Relaxed structures from a DFT study of CoCp adsorbed on Si-terminated CoSi2(111) precovered with 2.0 Co(Cp) per nm²

They can include metastable forms and reference structures, such as a clean host or a free molecule. Learned potentials proposed many of the starting structures, and made any amorphous part.

A slab (C20Co52H20Si96), relaxed in rev-vdW-DF2 with the first 72 atoms held:
188
Lattice="13.1029 0 0 -6.5515 11.3475 0 0 0 27.5" pbc="T T F"
Si 4.368 0 6
Si 10.919 0 6
Si 1.092 1.891 6
Si 7.643 1.891 6
Si -2.184 3.783 6
Si 4.368 3.783 6
Si 1.092 5.674 6
Si 7.643 5.674 6
Si -2.184 7.565 6
Si 4.368 7.565 6
Si -5.46 9.456 6
Si 1.092 9.456 6
Co 2.184 0 6.772
Co 8.735 0 6.772
Co -1.092 1.891 6.772
Co 5.46 1.891 6.772
Co 2.184 3.783 6.772
Co 8.735 3.783 6.772
Co -1.092 5.674 6.772
Co 5.459 5.674 6.772
Co -4.368 7.565 6.772
Co 2.184 7.565 6.772
Co -1.092 9.456 6.772
Co 5.459 9.456 6.772
Si 0 0 7.544
Si 6.551 0 7.544
Si 3.276 1.891 7.544
Si 9.827 1.891 7.544
Si 0 3.783 7.544
Si 6.551 3.783 7.544
Si -3.276 5.674 7.544
Si 3.276 5.674 7.544
Si 0 7.565 7.544
Si 6.551 7.565 7.544
Si -3.276 9.456 7.544
Si 3.276 9.456 7.544
Si 2.184 0 9.088
Si 8.735 0 9.088
Si -1.092 1.891 9.088
Si 5.46 1.891 9.088
Si 2.184 3.783 9.088
Si 8.735 3.783 9.088
Si -1.092 5.674 9.088
Si 5.459 5.674 9.088
Si -4.368 7.565 9.088
Si 2.184 7.565 9.088
Si -1.092 9.456 9.088
Si 5.459 9.456 9.088
Co 0 0 9.861
Co 6.551 0 9.861
Co 3.276 1.891 9.861
Co 9.827 1.891 9.861
Co 0 3.783 9.861
Co 6.551 3.783 9.861
Co -3.276 5.674 9.861
Co 3.276 5.674 9.861
Co 0 7.565 9.861
Co 6.551 7.565 9.861
Co -3.276 9.456 9.861
Co 3.276 9.456 9.861
Si 4.368 0 10.633
Si 10.919 0 10.633
Si 1.092 1.891 10.633
Si 7.643 1.891 10.633
Si -2.184 3.783 10.633
Si 4.368 3.783 10.633
Si 1.092 5.674 10.633
Si 7.643 5.674 10.633
Si -2.184 7.565 10.633
Si 4.368 7.565 10.633
Si -5.46 9.456 10.633
Si 1.092 9.456 10.633
Si 3.284 1.892 12.18
Si 9.834 1.892 12.178
Si -0.004 3.79 12.18
Si 6.548 3.79 12.178
Si 3.273 5.669 12.18
Si 9.823 5.668 12.18
Si 0.007 7.566 12.178
Si 6.559 7.566 12.18
Si -3.279 9.464 12.178
Si 3.271 9.463 12.18
Si -0.004 11.341 12.18
Si 6.548 11.342 12.18
Co 1.092 1.892 12.913
Co 7.644 1.893 12.91
Co -2.183 7.567 12.91
Co 4.367 7.566 12.912
Co 4.368 -0.001 12.965
Co 10.92 0.003 12.962
Co -2.185 3.783 12.964
Co 4.369 3.785 12.962
Co 1.094 5.677 12.962
Co 7.644 5.673 12.964
Co -5.458 9.46 12.963
Co 1.09 9.457 12.965
Si 2.183 0.005 13.721
Si 8.735 0.004 13.714
Si -1.089 1.893 13.719
Si 5.462 1.893 13.714
Si 2.184 3.783 13.713
Si 8.734 3.78 13.72
Si -1.092 5.678 13.713
Si 5.459 5.678 13.718
Si -4.365 7.567 13.714
Si 2.187 7.567 13.721
Si -1.094 9.454 13.722
Si 5.459 9.457 13.713
Si 1.089 1.888 15.155
Si 7.64 1.887 15.152
Si -2.187 7.562 15.151
Si 4.365 7.562 15.155
Si 10.917 -0.001 15.259
Si 4.367 3.781 15.259
Si 10.914 3.775 15.259
Si 1.091 5.674 15.259
Si 7.639 5.666 15.259
Si 1.087 9.448 15.261
Si -5.459 9.456 15.259
Si -2.189 11.34 15.261
Co 2.15 3.725 16.045
Co -1.129 5.726 16.048
Co 5.426 9.399 16.046
Co 2.148 0.055 16.067
Co 8.698 0.051 16.051
Co -1.029 1.888 16.063
Co 5.522 1.885 16.051
Co 8.696 3.716 16.066
Co 5.424 5.728 16.062
Co -4.304 7.559 16.051
Co 2.248 7.562 16.067
Co -1.131 9.389 16.067
Si 3.333 1.893 16.644
Si -0.03 3.834 16.639
Si 9.793 5.615 16.637
Si 6.61 7.565 16.639
Si 3.247 9.507 16.645
Si -0.035 11.289 16.639
Si 9.881 1.883 16.656
Si 6.516 3.826 16.657
Si 3.246 5.621 16.658
Si 0.054 7.556 16.657
Si -3.311 9.499 16.66
Si 6.52 11.296 16.659
Co 1.096 1.913 17.779
Co 7.631 1.872 17.78
Co -2.197 7.54 17.78
Co 4.379 7.58 17.779
H 5.495 0.931 19.436
H 0.908 4.248 19.436
H -2.036 5.205 19.43
H 8.755 6.629 19.433
H 6.454 8.664 19.434
H 1.278 10.894 19.437
H 2.623 0.218 19.492
C 7.725 0.629 19.46
C 0.482 0.909 19.511
C 1.906 1.035 19.495
H 9.858 1.328 19.519
C 6.494 1.359 19.46
C 8.798 1.572 19.49
C -0.075 2.226 19.483
C 2.229 2.428 19.459
H -1.133 2.474 19.471
C 6.808 2.753 19.491
H 3.231 2.852 19.452
C 8.232 2.885 19.506
C 1.004 3.165 19.451
H 6.086 3.566 19.521
H 8.786 3.82 19.51
H 6.043 5.991 19.47
C -2.123 6.288 19.455
C 3.858 6.522 19.509
C 5.269 6.754 19.482
C -3.341 7.039 19.459
H 0.02 6.95 19.515
C -1.035 7.213 19.488
C 3.204 7.793 19.496
H 2.131 7.963 19.491
C 5.486 8.167 19.452
C -3.005 8.427 19.495
C -1.579 8.536 19.51
C 4.209 8.81 19.461
H -3.714 9.251 19.53
H -1.009 9.462 19.518
H 4.033 9.884 19.46
H 3.37 5.551 19.56
H 6.473 11.326 19.564

A slab (C20Co52H20Si96), relaxed in rev-vdW-DF2 with the first 72 atoms held:
188
Lattice="13.1029 0 0 -6.5515 11.3475 0 0 0 27.5" pbc="T T F"
Si 4.368 0 6
Si 10.919 0 6
Si 1.092 1.891 6
Si 7.643 1.891 6
Si -2.184 3.783 6
Si 4.368 3.783 6
Si 1.092 5.674 6
Si 7.643 5.674 6
Si -2.184 7.565 6
Si 4.368 7.565 6
Si -5.46 9.456 6
Si 1.092 9.456 6
Co 2.184 0 6.772
Co 8.735 0 6.772
Co -1.092 1.891 6.772
Co 5.46 1.891 6.772
Co 2.184 3.783 6.772
Co 8.735 3.783 6.772
Co -1.092 5.674 6.772
Co 5.459 5.674 6.772
Co -4.368 7.565 6.772
Co 2.184 7.565 6.772
Co -1.092 9.456 6.772
Co 5.459 9.456 6.772
Si 0 0 7.544
Si 6.551 0 7.544
Si 3.276 1.891 7.544
Si 9.827 1.891 7.544
Si 0 3.783 7.544
Si 6.551 3.783 7.544
Si -3.276 5.674 7.544
Si 3.276 5.674 7.544
Si 0 7.565 7.544
Si 6.551 7.565 7.544
Si -3.276 9.456 7.544
Si 3.276 9.456 7.544
Si 2.184 0 9.088
Si 8.735 0 9.088
Si -1.092 1.891 9.088
Si 5.46 1.891 9.088
Si 2.184 3.783 9.088
Si 8.735 3.783 9.088
Si -1.092 5.674 9.088
Si 5.459 5.674 9.088
Si -4.368 7.565 9.088
Si 2.184 7.565 9.088
Si -1.092 9.456 9.088
Si 5.459 9.456 9.088
Co 0 0 9.861
Co 6.551 0 9.861
Co 3.276 1.891 9.861
Co 9.827 1.891 9.861
Co 0 3.783 9.861
Co 6.551 3.783 9.861
Co -3.276 5.674 9.861
Co 3.276 5.674 9.861
Co 0 7.565 9.861
Co 6.551 7.565 9.861
Co -3.276 9.456 9.861
Co 3.276 9.456 9.861
Si 4.368 0 10.633
Si 10.919 0 10.633
Si 1.092 1.891 10.633
Si 7.643 1.891 10.633
Si -2.184 3.783 10.633
Si 4.368 3.783 10.633
Si 1.092 5.674 10.633
Si 7.643 5.674 10.633
Si -2.184 7.565 10.633
Si 4.368 7.565 10.633
Si -5.46 9.456 10.633
Si 1.092 9.456 10.633
Si 3.282 1.886 12.182
Si 9.824 1.9 12.179
Si -0.007 3.783 12.181
Si 6.542 3.791 12.186
Si 3.271 5.663 12.173
Si 9.828 5.668 12.183
Si 0.013 7.558 12.187
Si 6.554 7.558 12.174
Si -3.265 9.461 12.181
Si 3.267 9.455 12.172
Si -0.005 11.344 12.182
Si 6.548 11.338 12.184
Co 10.911 0.007 12.939
Co 1.094 1.891 12.913
Co 7.636 1.896 12.914
Co -2.176 7.563 12.917
Co 4.364 7.562 12.924
Co -5.447 9.453 12.942
Co 4.375 0.001 12.971
Co -2.186 3.786 12.967
Co 4.365 3.776 12.967
Co 1.089 5.664 12.969
Co 7.646 5.673 12.956
Co 1.087 9.458 12.957
Si 8.732 0 13.702
Si 5.457 1.899 13.744
Si 12.008 1.887 13.712
Si 2.186 3.783 13.722
Si 8.728 3.788 13.731
Si -1.084 5.673 13.737
Si 5.459 5.665 13.728
Si -4.366 7.562 13.709
Si 2.177 7.557 13.723
Si -1.085 9.453 13.735
Si 5.464 9.46 13.695
Si -4.367 11.342 13.715
Si 1.091 1.885 15.161
Si 7.634 1.883 15.162
Si -2.192 7.553 15.165
Si 4.364 7.55 15.156
Si 7.64 9.432 15.243
Si 4.355 11.33 15.235
Si 4.349 3.79 15.288
Si 10.914 3.779 15.264
Si 1.113 5.654 15.295
Si 7.61 5.675 15.264
Si 1.107 9.427 15.264
Si -2.183 11.342 15.27
Co 2.16 0.04 16.044
Co 8.701 0.025 16.024
Co -1.043 1.887 16.041
Co 2.148 3.711 16.045
Co 5.426 5.68 16.043
Co -4.329 7.548 16.038
Co 2.206 7.528 16.033
Co 5.46 9.449 15.991
Co 5.524 1.879 16.092
Co 8.691 3.718 16.065
Co -1.137 5.715 16.076
Co -1.128 9.388 16.073
Si 9.871 1.871 16.616
Si 9.779 5.62 16.642
Si -3.316 9.482 16.638
Si -0.02 11.281 16.65
Si 6.525 11.301 16.586
Si 3.317 1.879 16.672
Si -0.028 3.807 16.671
Si 6.517 3.82 16.678
Si 0.045 7.548 16.662
Si 6.588 7.585 16.781
Si 3.277 9.522 16.774
Si 3.274 5.613 16.979
Co 4.374 7.66 17.442
Co 1.031 1.796 17.788
Co 7.687 1.826 17.774
Co -2.23 7.548 17.779
C 3.138 5.57 19.016
C 3.315 7.056 19.12
H 2.472 7.738 19.219
H 2.167 5.141 19.29
H 6.692 10.858 19.319
H 2.757 0.217 19.427
C 0.531 0.525 19.38
H 9.634 0.466 19.381
C 8.746 1.091 19.424
C -0.249 1.722 19.44
H 11.77 1.778 19.387
H 9.566 3.188 19.447
H 8.931 6.219 19.426
C -3.277 6.837 19.446
C 7.399 0.615 19.454
C 1.91 0.897 19.457
H 5.442 1.717 19.526
C 6.529 1.749 19.511
C 8.707 2.522 19.46
C 7.338 2.928 19.514
H -1.609 5.33 19.465
C -1.924 6.371 19.478
C -1.06 7.509 19.514
C -3.25 8.266 19.459
C -1.881 8.681 19.499
H -4.122 8.915 19.456
H -1.528 9.709 19.507
H 0.55 10.916 19.463
C 1.98 2.319 19.577
C 0.645 2.83 19.564
H 4.606 3.953 19.638
H 6.977 3.951 19.562
C 4.372 5.016 19.589
C 4.643 7.306 19.555
H 0.026 7.485 19.573
H 2.884 2.907 19.683
H 0.358 3.874 19.669
C 5.25 6.027 19.867
H 5.013 8.266 19.916
H 6.276 5.91 20.217
